Relaxed structures from a DFT study of an adatom of Sb on free-standing monolayer 1T-SnSe2

They can include metastable forms and reference structures, such as a clean host or a free molecule. Learned potentials proposed many of the starting structures, and made any amorphous part.

A slab (SbSe72Sn36, charge -1, net moment 2 μB), relaxed in r2SCAN+rVV10:
109
Lattice="22.8928 0 0 -11.4464 19.8258 0 0 0 19" pbc="T T F"
Se 3.885 4.441 7.131
Se 15.182 4.451 7.091
Se 9.542 14.241 7.133
Se 5.728 1.091 7.222
Se 9.536 1.091 7.22
Se 13.348 1.092 7.195
Se 17.193 1.07 7.226
Se -0.031 4.402 7.24
Se 7.648 4.401 7.195
Se 11.42 4.403 7.181
Se 19.116 4.4 7.225
Se -1.903 7.707 7.226
Se 1.908 7.716 7.211
Se 5.731 7.727 7.196
Se 9.536 7.712 7.188
Se 13.343 7.735 7.181
Se 17.174 7.72 7.194
Se -3.806 11.02 7.23
Se -0.003 11.018 7.231
Se 3.811 11.016 7.223
Se 7.62 10.998 7.197
Se 11.458 11.001 7.197
Se 15.269 11.021 7.221
Se -5.715 14.322 7.24
Se -1.907 14.317 7.239
Se 1.903 14.319 7.231
Se 5.718 14.315 7.212
Se 13.365 14.318 7.223
Se -3.814 17.613 7.24
Se -0.001 17.612 7.23
Se 3.82 17.62 7.226
Se 7.617 17.651 7.242
Se 1.894 1.065 7.257
Se -7.631 17.622 7.251
Se 11.471 17.652 7.258
Se 20.994 1.095 7.399
Sn 17.015 3.393 8.602
Sn 13.31 3.303 8.748
Sn 2.054 3.384 8.656
Sn 15.24 6.646 8.747
Sn 9.542 16.355 8.658
Sn 5.765 3.302 8.778
Sn 9.539 3.3 8.79
Sn -1.904 3.382 8.835
Sn -3.827 6.64 8.797
Sn 0.014 6.639 8.81
Sn 3.836 6.642 8.773
Sn 7.639 6.611 8.776
Sn 11.438 6.613 8.765
Sn -5.72 9.923 8.799
Sn -1.906 9.918 8.812
Sn 1.908 9.922 8.805
Sn 5.722 9.913 8.797
Sn 9.54 9.904 8.778
Sn 13.358 9.915 8.791
Sn -7.618 13.211 8.814
Sn -3.811 13.216 8.819
Sn 0 13.217 8.816
Sn 3.807 13.212 8.806
Sn 7.612 13.182 8.775
Sn 11.469 13.182 8.781
Sn -9.512 16.491 8.833
Sn -5.713 16.515 8.829
Sn -1.906 16.517 8.819
Sn 1.903 16.517 8.812
Sn 5.703 16.493 8.811
Sn -7.592 19.817 8.832
Sn -3.804 19.817 8.813
Sn -0.008 19.817 8.799
Sn 3.782 19.819 8.798
Sn 7.565 19.783 8.836
Sn -11.371 19.782 8.859
Se 15.259 2.235 10.316
Se 1.933 5.505 10.347
Se 5.726 5.508 10.347
Se 13.359 5.504 10.322
Se 17.14 5.493 10.315
Se 9.539 12.112 10.349
Se 7.644 15.398 10.349
Se 3.831 2.227 10.357
Se 7.636 2.213 10.381
Se 11.456 2.214 10.366
Se 9.544 5.508 10.356
Se -1.913 5.556 10.409
Se -3.827 8.806 10.389
Se 0.009 8.81 10.396
Se 3.823 8.804 10.379
Se 7.635 8.808 10.362
Se 11.448 8.805 10.357
Se 15.257 8.797 10.366
Se -5.72 12.108 10.396
Se -1.905 12.11 10.397
Se 1.909 12.114 10.395
Se 5.733 12.112 10.38
Se 13.348 12.105 10.383
Se -7.629 15.404 10.413
Se -3.81 15.417 10.404
Se 0.005 15.42 10.397
Se 3.82 15.412 10.396
Se 11.433 15.394 10.359
Se -9.49 18.696 10.437
Se -5.709 18.731 10.412
Se -1.9 18.725 10.396
Se 1.906 18.736 10.39
Se 5.678 18.704 10.41
Se 0.021 2.211 10.575
Se 19.06 2.212 10.561
Se 9.54 18.702 10.576
Sb 20.975 1.109 11.91

A slab (SbSe72Sn36, charge -1, net moment 4 μB), relaxed in r2SCAN+rVV10:
109
Lattice="22.8928 0 0 -11.4464 19.8258 0 0 0 19" pbc="T T F"
Se 3.898 4.462 7.027
Se 9.532 14.209 7.007
Se 5.729 1.095 7.133
Se 7.668 4.403 7.123
Se 5.731 7.733 7.121
Se 9.557 7.699 7.126
Se 7.613 10.992 7.116
Se 11.47 10.981 7.117
Se 13.365 14.32 7.127
Se 1.869 1.094 7.159
Se 9.543 1.099 7.171
Se 13.353 1.1 7.197
Se 17.171 1.09 7.228
Se -0.045 4.393 7.2
Se 11.454 4.398 7.169
Se 15.254 4.411 7.185
Se 19.085 4.416 7.226
Se -1.918 7.714 7.207
Se 1.898 7.719 7.158
Se 13.365 7.709 7.168
Se 17.17 7.716 7.196
Se -3.809 11.016 7.195
Se -0.013 11.021 7.194
Se 3.809 11.019 7.166
Se 15.267 11.014 7.169
Se -5.718 14.326 7.174
Se -1.906 14.32 7.195
Se 1.897 14.331 7.193
Se 5.712 14.326 7.152
Se -7.633 17.628 7.154
Se -3.817 17.619 7.175
Se 0.005 17.62 7.196
Se 3.809 17.634 7.206
Se 7.629 17.674 7.2
Se 11.428 17.664 7.157
Se 20.954 1.123 7.332
Sn 2.07 3.403 8.532
Sn 9.536 16.318 8.503
Sn 3.839 -0.001 8.73
Sn 5.769 3.306 8.689
Sn 9.545 3.304 8.742
Sn 3.838 6.647 8.698
Sn 7.643 6.612 8.702
Sn 11.447 6.609 8.739
Sn 5.724 9.912 8.725
Sn 9.543 9.9 8.697
Sn 13.359 9.909 8.74
Sn -7.624 13.217 8.738
Sn 7.608 13.175 8.688
Sn 11.471 13.175 8.678
Sn -9.523 16.505 8.724
Sn -3.81 19.824 8.741
Sn 11.436 -0.001 8.772
Sn 15.23 0.005 8.801
Sn 19.005 0.008 8.839
Sn 13.333 3.304 8.778
Sn 17.1 3.347 8.754
Sn -1.947 3.372 8.832
Sn -3.835 6.638 8.8
Sn 0.003 6.633 8.768
Sn 15.252 6.63 8.777
Sn -5.726 9.926 8.771
Sn -1.91 9.923 8.782
Sn 1.906 9.923 8.756
Sn -3.817 13.223 8.771
Sn -0.004 13.221 8.777
Sn 3.807 13.216 8.753
Sn -5.721 16.522 8.753
Sn -1.911 16.524 8.771
Sn 1.9 16.522 8.782
Sn 5.705 16.509 8.764
Sn -11.403 19.806 8.769
Se 11.4 15.425 10.236
Se 3.801 2.235 10.253
Se 7.622 2.214 10.31
Se 11.421 2.206 10.349
Se 1.942 5.475 10.27
Se 5.721 5.507 10.265
Se 9.531 5.509 10.307
Se 13.339 5.518 10.341
Se 3.83 8.804 10.314
Se 7.634 8.813 10.288
Se 11.441 8.821 10.304
Se 15.247 8.837 10.348
Se -5.736 12.13 10.344
Se 1.912 12.117 10.347
Se 5.741 12.112 10.311
Se 9.539 12.122 10.256
Se 13.339 12.122 10.306
Se -7.646 15.419 10.323
Se -3.829 15.429 10.347
Se 7.692 15.414 10.254
Se -9.513 18.708 10.334
Se -5.728 18.737 10.326
Se -1.923 18.731 10.346
Se 15.237 2.217 10.369
Se 17.146 5.527 10.369
Se -1.906 5.553 10.395
Se -3.82 8.832 10.368
Se 0.011 8.817 10.354
Se -1.908 12.12 10.358
Se 0 15.421 10.358
Se 3.82 15.41 10.351
Se 1.891 18.719 10.368
Se 5.689 18.7 10.395
Se -0.011 2.238 10.523
Se 19.023 2.242 10.484
Se 9.508 18.727 10.528
Sb 21.182 0.988 11.993

A slab (SbSe72Sn36, charge -1), relaxed in r2SCAN+rVV10:
109
Lattice="22.8928 0 0 -11.4464 19.8258 0 0 0 19" pbc="T T F"
Se 9.532 1.084 7.541
Se 13.358 1.097 7.542
Se 7.617 4.409 7.539
Se 11.461 4.41 7.532
Se 15.259 4.407 7.548
Se -1.902 7.694 7.549
Se 1.901 7.705 7.541
Se 5.725 7.69 7.519
Se 9.545 7.705 7.525
Se 13.357 7.692 7.531
Se 17.171 7.705 7.537
Se -3.831 11.029 7.526
Se 0.009 11.029 7.518
Se 3.8 11.026 7.506
Se 7.648 11.023 7.522
Se 11.436 11.025 7.542
Se 15.27 11.028 7.539
Se -1.915 14.321 7.536
Se 1.902 14.304 7.523
Se 5.723 14.324 7.547
Se -0.018 17.63 7.53
Se 2.014 1.146 7.624
Se 5.713 1.096 7.604
Se 17.18 1.073 7.604
Se 20.875 1.16 7.643
Se 3.826 4.415 7.585
Se 19.103 4.41 7.599
Se -5.728 14.315 7.567
Se 9.538 14.298 7.588
Se 13.351 14.323 7.605
Se 11.459 17.507 7.62
Se -3.817 17.627 7.567
Se 3.831 17.624 7.557
Se -0.026 4.408 7.653
Se -7.664 17.644 7.664
Se 7.615 17.647 7.657
Sn -11.444 19.821 8.683
Sn 9.546 3.308 9.12
Sn 13.352 3.305 9.122
Sn -3.828 6.645 9.134
Sn 3.834 6.65 9.12
Sn 7.641 6.611 9.107
Sn 11.449 6.605 9.108
Sn 15.258 6.607 9.12
Sn -5.719 9.913 9.11
Sn -1.908 9.926 9.105
Sn 1.91 9.926 9.094
Sn 5.72 9.913 9.09
Sn 9.539 9.9 9.111
Sn 13.354 9.901 9.12
Sn -7.608 13.183 9.148
Sn -3.81 13.213 9.12
Sn -0.001 13.217 9.1
Sn 3.805 13.208 9.099
Sn 7.604 13.178 9.127
Sn -1.903 16.517 9.121
Sn 1.896 16.513 9.112
Sn -3.776 19.821 9.147
Sn 0.001 19.82 9.115
Sn 3.777 19.817 9.141
Sn 5.749 3.323 9.157
Sn 17.15 3.315 9.164
Sn 0.003 6.653 9.158
Sn 11.443 13.181 9.161
Sn 9.476 16.429 9.246
Sn -5.698 16.505 9.185
Sn 5.687 16.495 9.167
Sn -1.944 3.397 9.264
Sn 1.952 3.404 9.25
Sn -9.488 16.439 9.259
Sn -7.537 19.82 9.261
Sn 7.532 19.809 9.269
Se 7.642 2.205 10.719
Se 11.46 2.191 10.696
Se 15.231 2.194 10.722
Se 5.738 5.533 10.704
Se 9.547 5.527 10.689
Se 13.349 5.51 10.693
Se 17.161 5.54 10.718
Se -3.832 8.83 10.699
Se 0.018 8.843 10.705
Se 3.816 8.831 10.684
Se 7.64 8.801 10.681
Se 11.434 8.789 10.691
Se 15.278 8.8 10.693
Se -5.703 12.089 10.706
Se -1.9 12.132 10.689
Se 1.904 12.117 10.678
Se 5.703 12.101 10.688
Se 9.525 12.088 10.709
Se 13.357 12.101 10.721
Se -3.773 15.391 10.727
Se -0.011 15.401 10.692
Se 3.795 15.383 10.712
Se -1.877 18.72 10.708
Se 1.881 18.728 10.705
Se 3.859 2.208 10.788
Se 19.076 2.2 10.801
Se -1.948 5.612 10.765
Se 1.956 5.635 10.76
Se -7.598 15.319 10.782
Se 7.55 15.311 10.765
Se 11.459 15.372 10.787
Se -5.623 18.744 10.781
Se 5.614 18.71 10.772
Se -9.132 18.487 11.018
Se -0.001 2.709 11.063
Se 9.106 18.471 11.055
Sb 22.844 0.037 11.494

A slab (SbSe72Sn36, charge -1), relaxed in HSE06:
109
Lattice="22.9362 0 0 -11.4681 19.8634 0 0 0 19" pbc="T T F"
Se 1.971 1.133 7.137
Se 3.928 4.484 7.073
Se 9.55 14.221 7.072
Se 11.471 17.593 7.138
Se -7.634 17.652 7.15
Se 5.731 1.104 7.168
Se 9.562 1.094 7.198
Se 13.358 1.099 7.229
Se 7.681 4.417 7.177
Se 11.492 4.405 7.224
Se 15.285 4.419 7.247
Se 1.904 7.745 7.201
Se 5.753 7.746 7.184
Se 9.571 7.717 7.193
Se 13.4 7.71 7.223
Se 17.195 7.748 7.228
Se -1.903 7.752 7.231
Se -3.824 11.048 7.203
Se 0.005 11.047 7.213
Se 3.821 11.039 7.214
Se 7.637 11.009 7.183
Se 11.485 11.006 7.176
Se 15.302 11.039 7.198
Se -5.712 14.348 7.176
Se -1.907 14.345 7.201
Se 1.905 14.338 7.214
Se 5.714 14.345 7.202
Se 13.378 14.351 7.168
Se -3.812 17.639 7.176
Se 3.806 17.637 7.234
Se -0.009 17.654 7.204
Se 17.172 0.976 7.269
Se 20.835 1.214 7.331
Se -0.029 4.417 7.255
Se 19.207 4.507 7.267
Se 7.631 17.685 7.26
Sn 2.076 3.386 8.527
Sn 9.576 16.372 8.526
Sn 5.778 3.303 8.719
Sn 7.66 6.621 8.749
Sn 3.839 6.653 8.735
Sn 9.565 9.92 8.747
Sn -7.635 13.246 8.741
Sn 7.627 13.213 8.734
Sn 11.499 13.21 8.718
Sn -9.541 16.565 8.731
Sn -5.735 16.555 8.731
Sn -7.645 19.846 8.73
Sn -3.82 19.855 8.741
Sn 9.568 3.302 8.77
Sn 13.377 3.295 8.816
Sn 17.156 3.338 8.817
Sn 11.483 6.614 8.781
Sn 15.305 6.633 8.815
Sn -3.837 6.662 8.826
Sn -0.001 6.656 8.791
Sn -5.73 9.946 8.774
Sn -1.908 9.945 8.781
Sn 1.908 9.943 8.776
Sn 5.737 9.93 8.77
Sn 13.394 9.928 8.77
Sn -3.823 13.246 8.755
Sn -0.002 13.244 8.773
Sn 3.812 13.241 8.777
Sn 1.902 16.545 8.783
Sn 5.705 16.539 8.794
Sn -1.914 16.553 8.755
Sn -11.448 19.857 8.762
Sn -0.008 19.855 8.774
Sn 3.782 19.858 8.828
Sn 19.032 0.003 8.87
Sn -1.949 3.386 8.863
Se 3.8 2.249 10.239
Se 11.42 15.449 10.239
Se 7.63 2.217 10.317
Se 11.439 2.202 10.349
Se 1.938 5.481 10.267
Se 5.743 5.508 10.283
Se 9.548 5.525 10.326
Se 3.831 8.82 10.331
Se 7.655 8.825 10.317
Se 11.458 8.835 10.325
Se 15.281 8.857 10.348
Se -5.73 12.149 10.324
Se 1.919 12.136 10.344
Se 5.747 12.138 10.33
Se 9.571 12.139 10.281
Se 13.363 12.15 10.316
Se -1.912 12.155 10.336
Se -7.656 15.439 10.293
Se -0.013 15.443 10.336
Se 7.692 15.444 10.268
Se -3.83 15.455 10.313
Se -5.728 18.776 10.293
Se -1.916 18.753 10.324
Se 15.168 2.161 10.416
Se 13.371 5.524 10.359
Se -1.897 5.612 10.393
Se 17.182 5.65 10.415
Se 0.035 8.842 10.358
Se -3.826 8.874 10.357
Se 3.83 15.413 10.359
Se -9.373 18.656 10.369
Se 1.872 18.742 10.358
Se 5.662 18.703 10.397
Se 19.088 2.227 10.584
Se -0.083 2.402 10.602
Se 9.355 18.743 10.606
Sb 21.139 1.042 11.928

A slab (SbSe72Sn36, charge -2, net moment 1 μB), relaxed in r2SCAN+rVV10:
109
Lattice="22.8928 0 0 -11.4464 19.8258 0 0 0 19" pbc="T T F"
Se 9.531 1.088 7.525
Se 13.369 1.096 7.528
Se 7.623 4.406 7.534
Se 11.46 4.415 7.526
Se 15.27 4.405 7.546
Se 5.718 7.694 7.53
Se 9.552 7.702 7.527
Se 13.357 7.696 7.535
Se 17.185 7.701 7.549
Se -3.818 11.015 7.535
Se 0.007 11.024 7.536
Se 3.806 11.015 7.519
Se 7.642 11.022 7.526
Se 11.446 11.017 7.539
Se 15.273 11.023 7.542
Se -1.9 14.308 7.533
Se 1.899 14.3 7.524
Se 5.729 14.317 7.545
Se -0.007 17.62 7.515
Se 3.829 17.625 7.546
Se 5.727 1.092 7.588
Se 17.173 1.082 7.593
Se 2.01 1.152 7.615
Se 20.886 1.161 7.629
Se 3.819 4.42 7.588
Se 19.099 4.418 7.605
Se -1.904 7.697 7.57
Se 1.907 7.703 7.561
Se -5.725 14.31 7.559
Se 9.532 14.303 7.58
Se 13.367 14.315 7.592
Se 11.457 17.509 7.609
Se -7.649 17.632 7.644
Se -3.815 17.625 7.551
Se 7.629 17.635 7.639
Se -0.012 4.404 7.655
Sn -11.442 19.822 8.674
Sn 9.549 3.306 9.11
Sn 13.355 3.304 9.116
Sn 3.836 6.646 9.136
Sn 7.643 6.609 9.113
Sn 11.452 6.605 9.108
Sn 15.262 6.607 9.128
Sn -5.715 9.911 9.123
Sn -1.904 9.922 9.127
Sn 1.912 9.922 9.117
Sn 5.723 9.912 9.104
Sn 9.543 9.901 9.114
Sn 13.358 9.902 9.124
Sn -7.603 13.182 9.141
Sn -3.805 13.21 9.121
Sn 0.003 13.215 9.107
Sn 3.809 13.207 9.106
Sn 7.608 13.179 9.125
Sn -1.898 16.514 9.109
Sn 1.901 16.512 9.103
Sn -3.772 19.818 9.129
Sn 0.004 19.818 9.098
Sn 3.78 19.816 9.129
Sn 5.75 3.318 9.152
Sn 17.154 3.312 9.165
Sn -3.825 6.643 9.152
Sn 0.005 6.646 9.18
Sn 11.448 13.185 9.153
Sn -9.48 16.437 9.246
Sn 9.48 16.432 9.237
Sn -5.692 16.502 9.169
Sn 5.693 16.497 9.158
Sn -7.53 19.816 9.247
Sn -1.942 3.395 9.265
Sn 1.954 3.398 9.25
Sn 7.535 19.809 9.254
Se 7.654 2.194 10.708
Se 11.457 2.192 10.687
Se 15.235 2.187 10.715
Se 5.739 5.528 10.711
Se 9.557 5.518 10.688
Se 13.342 5.509 10.694
Se 17.165 5.53 10.728
Se -3.827 8.826 10.718
Se 0.015 8.845 10.73
Se 3.827 8.827 10.702
Se 7.641 8.805 10.69
Se 11.442 8.786 10.693
Se 15.272 8.804 10.705
Se -5.708 12.096 10.71
Se -1.891 12.132 10.7
Se 1.901 12.123 10.691
Se 5.715 12.1 10.694
Se 9.524 12.093 10.708
Se 13.368 12.101 10.718
Se -3.773 15.399 10.72
Se -0.002 15.403 10.688
Se 3.793 15.393 10.71
Se -1.88 18.722 10.693
Se 1.888 18.726 10.693
Se 3.857 2.21 10.786
Se 19.069 2.203 10.8
Se -1.956 5.605 10.783
Se 1.971 5.617 10.774
Se -7.583 15.317 10.77
Se 7.563 15.311 10.759
Se 11.457 15.381 10.782
Se -5.607 18.735 10.766
Se 5.61 18.713 10.762
Se -9.122 18.483 11.024
Se 9.115 18.47 11.045
Se 0.008 2.69 11.054
Sb 22.87 0.008 11.485

A slab (SbSe72Sn36, charge -2, net moment 1 μB), relaxed in r2SCAN+rVV10:
109
Lattice="22.8928 0 0 -11.4464 19.8258 0 0 0 19" pbc="T T F"
Se 9.532 1.091 7.508
Se 13.369 1.095 7.532
Se 7.616 4.416 7.511
Se 11.455 4.421 7.507
Se 15.266 4.408 7.539
Se 5.708 7.708 7.52
Se 9.541 7.715 7.51
Se 13.349 7.703 7.515
Se 17.179 7.705 7.531
Se -3.819 11.024 7.518
Se 0.005 11.034 7.534
Se 3.802 11.031 7.53
Se 7.631 11.04 7.535
Se 11.434 11.034 7.533
Se 15.264 11.032 7.522
Se -5.731 14.316 7.539
Se -1.899 14.314 7.527
Se 1.901 14.309 7.542
Se -3.817 17.629 7.532
Se -0.002 17.626 7.519
Se 5.719 1.097 7.562
Se 17.169 1.082 7.612
Se 1.998 1.158 7.603
Se 20.874 1.162 7.643
Se 3.805 4.428 7.572
Se 19.092 4.42 7.604
Se -1.908 7.701 7.559
Se 1.9 7.711 7.554
Se 5.723 14.328 7.576
Se 9.52 14.316 7.602
Se 13.352 14.321 7.584
Se 11.442 17.513 7.617
Se -7.656 17.637 7.624
Se 3.828 17.63 7.574
Se -0.019 4.409 7.653
Se 7.621 17.642 7.673
Sn 0.001 0.002 8.681
Sn 7.667 -0.001 9.105
Sn 11.444 0 9.095
Sn 5.742 3.324 9.127
Sn 9.541 3.313 9.087
Sn 13.346 3.312 9.106
Sn -3.832 6.65 9.141
Sn 7.635 6.616 9.093
Sn 11.444 6.612 9.086
Sn 15.253 6.615 9.109
Sn 3.829 6.651 9.124
Sn -5.722 9.919 9.1
Sn -1.911 9.929 9.115
Sn 1.906 9.928 9.118
Sn 5.716 9.919 9.108
Sn 9.536 9.909 9.108
Sn 13.35 9.909 9.104
Sn -7.61 13.189 9.122
Sn -3.811 13.217 9.104
Sn -0.003 13.222 9.112
Sn 3.804 13.215 9.131
Sn -5.698 16.509 9.146
Sn -1.903 16.521 9.101
Sn 1.895 16.52 9.124
Sn 17.146 3.321 9.169
Sn 1.947 3.402 9.244
Sn -0.002 6.652 9.172
Sn 7.602 13.187 9.15
Sn 11.442 13.194 9.158
Sn -9.486 16.444 9.237
Sn 5.688 16.505 9.196
Sn -7.536 19.822 9.222
Sn 3.773 19.823 9.15
Sn -1.951 3.4 9.271
Sn 9.476 16.442 9.268
Sn 7.529 19.82 9.281
Se 7.646 2.2 10.684
Se 11.442 2.203 10.675
Se 15.222 2.203 10.721
Se 5.735 5.531 10.691
Se 9.549 5.524 10.665
Se 13.333 5.522 10.677
Se 17.154 5.547 10.719
Se -3.836 8.835 10.702
Se 0.003 8.848 10.723
Se 3.821 8.826 10.7
Se 7.637 8.803 10.682
Se 11.438 8.789 10.677
Se 15.265 8.811 10.684
Se -5.715 12.102 10.69
Se -1.905 12.136 10.692
Se 1.89 12.126 10.702
Se 5.709 12.1 10.713
Se 9.525 12.094 10.717
Se 13.368 12.106 10.707
Se -3.785 15.404 10.705
Se -0.017 15.409 10.695
Se 3.781 15.397 10.739
Se -5.614 18.742 10.741
Se -1.893 18.733 10.681
Se 1.873 18.738 10.707
Se 3.853 2.211 10.767
Se 19.054 2.22 10.813
Se -1.962 5.619 10.777
Se 1.964 5.622 10.763
Se -7.582 15.323 10.753
Se 7.563 15.316 10.791
Se 11.462 15.386 10.791
Se 5.603 18.728 10.793
Se -9.117 18.491 11.01
Se 0.002 2.698 11.061
Se 9.116 18.491 11.067
Sb -0.009 0.022 11.493

A slab (SbSe72Sn36, charge -2, net moment 1 μB), relaxed in r2SCAN+rVV10:
109
Lattice="22.8928 0 0 -11.4464 19.8258 0 0 0 19" pbc="T T F"
Se 3.894 4.452 7.103
Se 9.538 14.232 7.093
Se 1.902 1.097 7.215
Se 5.721 1.099 7.201
Se 9.545 1.094 7.227
Se 13.345 1.093 7.229
Se 7.664 4.401 7.184
Se 11.442 4.39 7.198
Se 15.23 4.425 7.167
Se 1.897 7.729 7.218
Se 5.737 7.739 7.187
Se 9.543 7.707 7.176
Se 13.366 7.721 7.192
Se 17.174 7.722 7.222
Se -3.803 11.024 7.247
Se 3.809 11.019 7.233
Se 7.612 10.99 7.182
Se 11.468 10.99 7.174
Se 15.274 11.014 7.216
Se -5.704 14.332 7.234
Se 5.7 14.32 7.214
Se 13.357 14.325 7.189
Se -7.627 17.626 7.219
Se -3.815 17.606 7.239
Se 11.45 17.638 7.208
Se 17.182 1.055 7.267
Se -0.029 4.412 7.255
Se 19.124 4.419 7.264
Se -1.897 7.725 7.251
Se -0.009 11.02 7.254
Se -1.909 14.322 7.258
Se 1.899 14.326 7.255
Se -0.001 17.612 7.253
Se 3.805 17.61 7.253
Se 7.609 17.651 7.252
Se 20.932 1.13 7.386
Sn 2.064 3.394 8.614
Sn 9.541 16.345 8.604
Sn 17.063 3.368 8.717
Sn 11.47 13.18 8.746
Sn 5.769 3.305 8.758
Sn 9.546 3.3 8.792
Sn 13.33 3.298 8.791
Sn -3.822 6.644 8.834
Sn 0.014 6.649 8.829
Sn 3.838 6.647 8.767
Sn 7.644 6.613 8.764
Sn 11.448 6.609 8.771
Sn 15.256 6.635 8.786
Sn -5.719 9.926 8.812
Sn -1.905 9.925 8.838
Sn 1.908 9.927 8.823
Sn 5.724 9.915 8.794
Sn 9.543 9.903 8.758
Sn 13.363 9.912 8.781
Sn -7.622 13.219 8.797
Sn -3.815 13.222 8.831
Sn -0.002 13.219 8.842
Sn 3.804 13.213 8.822
Sn 7.611 13.182 8.76
Sn -9.523 16.507 8.791
Sn -5.722 16.522 8.816
Sn -1.91 16.521 8.835
Sn 1.899 16.516 8.841
Sn 5.696 16.491 8.826
Sn -11.393 19.797 8.814
Sn -7.609 19.822 8.799
Sn -3.811 19.82 8.809
Sn -0.009 19.818 8.821
Sn 3.781 19.816 8.839
Sn -1.909 3.388 8.864
Sn 7.558 19.787 8.866
Se 3.811 2.239 10.322
Se 1.935 5.487 10.341
Se 5.735 5.504 10.334
Se 7.638 8.811 10.35
Se 11.449 8.818 10.347
Se 9.551 12.113 10.324
Se 7.666 15.409 10.334
Se 11.414 15.407 10.311
Se 7.629 2.225 10.375
Se 11.442 2.217 10.386
Se 15.231 2.215 10.385
Se 9.537 5.507 10.353
Se 13.358 5.509 10.354
Se 17.144 5.531 10.381
Se -1.893 5.572 10.44
Se -3.823 8.828 10.414
Se 0.017 8.818 10.42
Se 3.835 8.807 10.384
Se 15.248 8.813 10.377
Se -5.726 12.119 10.401
Se -1.914 12.115 10.421
Se 1.918 12.112 10.419
Se 5.74 12.106 10.381
Se 13.335 12.11 10.363
Se -7.646 15.425 10.387
Se -3.829 15.428 10.41
Se -0.001 15.426 10.424
Se 3.82 15.403 10.42
Se -9.477 18.689 10.41
Se -5.735 18.735 10.394
Se -1.91 18.726 10.41
Se 1.891 18.724 10.42
Se 5.678 18.681 10.44
Se 19.044 2.219 10.581
Se 0.006 2.257 10.594
Se 9.493 18.693 10.589
Sb 21.02 1.08 11.907

A slab (SbSe72Sn36, charge -2, net moment 3 μB), relaxed in r2SCAN+rVV10:
109
Lattice="22.8928 0 0 -11.4464 19.8258 0 0 0 19" pbc="T T F"
Se 9.542 1.112 7.522
Se 13.359 1.111 7.528
Se 7.624 4.401 7.539
Se 11.45 4.395 7.52
Se 15.273 4.4 7.547
Se 5.732 7.705 7.526
Se 9.532 7.715 7.518
Se 13.366 7.714 7.52
Se 17.164 7.703 7.528
Se -3.807 11.015 7.516
Se 0.003 11.008 7.52
Se 3.812 11.018 7.52
Se 7.641 11.011 7.527
Se 11.448 11.024 7.54
Se 15.256 11.008 7.523
Se -5.721 14.328 7.545
Se -1.908 14.32 7.515
Se 1.916 14.321 7.52
Se -3.821 17.618 7.545
Se 0.005 17.616 7.516
Se 5.718 1.099 7.596
Se 17.178 1.099 7.606
Se 2.013 1.164 7.639
Se 20.883 1.161 7.643
Se 3.808 4.401 7.602
Se 19.084 4.401 7.606
Se -1.897 7.703 7.555
Se 1.9 7.703 7.555
Se 5.726 14.331 7.556
Se 9.54 14.329 7.603
Se 13.354 14.326 7.596
Se 11.446 17.503 7.64
Se 3.829 17.619 7.556
Se 0.002 4.394 7.669
Se -7.638 17.628 7.657
Se 7.644 17.629 7.67
Sn 0.003 0 8.685
Sn 9.55 3.312 9.111
Sn 13.346 3.312 9.116
Sn 7.644 6.613 9.111
Sn 11.448 6.609 9.101
Sn 15.252 6.613 9.116
Sn -3.835 6.653 9.138
Sn 3.838 6.653 9.136
Sn -5.719 9.914 9.101
Sn -1.906 9.926 9.106
Sn 1.911 9.926 9.108
Sn 5.723 9.914 9.103
Sn 9.542 9.901 9.112
Sn 13.354 9.901 9.111
Sn -7.6 13.176 9.128
Sn -3.802 13.209 9.1
Sn 0.003 13.217 9.095
Sn 3.807 13.21 9.108
Sn 7.605 13.177 9.136
Sn -1.893 16.515 9.1
Sn 1.898 16.516 9.107
Sn -3.764 19.821 9.127
Sn 0.002 19.823 9.101
Sn 3.768 19.822 9.139
Sn 5.753 3.32 9.16
Sn 17.143 3.321 9.17
Sn 0.001 6.652 9.175
Sn 11.449 13.185 9.161
Sn -5.682 16.499 9.163
Sn 5.687 16.5 9.177
Sn -1.949 3.403 9.273
Sn 1.952 3.403 9.274
Sn -9.471 16.435 9.264
Sn 9.477 16.435 9.275
Sn -7.522 19.812 9.264
Sn 7.526 19.814 9.274
Se 7.659 2.207 10.712
Se 11.446 2.205 10.687
Se 15.236 2.209 10.721
Se 5.744 5.527 10.715
Se 9.54 5.507 10.69
Se 13.354 5.508 10.694
Se 17.153 5.529 10.721
Se -3.819 8.847 10.7
Se 3.822 8.845 10.7
Se 7.636 8.809 10.687
Se 11.448 8.811 10.69
Se 15.261 8.812 10.687
Se 0.002 8.854 10.715
Se -5.694 12.096 10.694
Se -1.905 12.118 10.684
Se 1.907 12.117 10.688
Se 5.699 12.095 10.701
Se 9.533 12.09 10.716
Se 13.366 12.091 10.712
Se -3.777 15.399 10.705
Se 0.001 15.418 10.684
Se 3.78 15.399 10.716
Se -1.875 18.711 10.693
Se 1.877 18.711 10.7
Se 3.847 2.215 10.798
Se 19.052 2.219 10.805
Se -1.955 5.622 10.779
Se 1.958 5.621 10.779
Se -7.552 15.319 10.768
Se 7.559 15.321 10.78
Se 11.453 15.388 10.799
Se -5.596 18.708 10.768
Se 5.602 18.71 10.781
Se -9.104 18.473 11.048
Se -0.001 2.693 11.059
Se 9.117 18.482 11.06
Sb 0.004 -0.001 11.485
